Relaxed crystal structures

Hf11N12 (P-1), relaxed in r2SCAN:
{"group": "P-1", "cell": {"a": 6.377, "b": 7.118, "c": 7.135, "alpha": 95.64, "beta": 102.88, "gamma": 116.6}, "sites": [["Hf", "1a", 0, 0, 0], ["Hf", "2i", 0.0074, 0.672, 0.675], ["Hf", "2i", 0.2512, 0.8356, 0.3188], ["Hf", "2i", 0.2553, 0.1648, 0.6762], ["Hf", "2i", 0.2612, 0.521, 0.9997], ["Hf", "2i", 0.4981, 0.3261, 0.3246], ["N", "2i", 0.1081, 0.7411, 0.9965], ["N", "2i", 0.1235, 0.4155, 0.6653], ["N", "2i", 0.1265, 0.0844, 0.3368], ["N", "2i", 0.3666, 0.2577, 0.0007], ["N", "2i", 0.3685, 0.9121, 0.6515], ["N", "2i", 0.3756, 0.5836, 0.3354]]}

HfCl (Fm-3m), relaxed in r2SCAN:
{"group": "Fm-3m", "cell": {"a": 5.208}, "sites": [["Hf", "4a", 0, 0, 0], ["Cl", "4b", 0.5, 0.5, 0.5]]}

HfF (Fm-3m), relaxed in r2SCAN:
{"group": "Fm-3m", "cell": {"a": 4.864}, "sites": [["Hf", "4a", 0, 0, 0], ["F", "4b", 0.5, 0.5, 0.5]]}

Hf8BC7 (Fm-3m), relaxed in r2SCAN:
{"group": "Fm-3m", "cell": {"a": 9.319}, "sites": [["B", "4a", 0, 0, 0], ["C", "4b", 0.5, 0.5, 0.5], ["C", "24d", 0, 0.25, 0.25], ["Hf", "24e", 0.2523, 0, 0], ["Hf", "8c", 0.25, 0.25, 0.25]]}

Hf8BN7 (Fm-3m), relaxed in r2SCAN:
{"group": "Fm-3m", "cell": {"a": 9.125}, "sites": [["B", "4a", 0, 0, 0], ["N", "4b", 0.5, 0.5, 0.5], ["N", "24d", 0, 0.25, 0.25], ["Hf", "24e", 0.2481, 0, 0], ["Hf", "8c", 0.25, 0.25, 0.25]]}
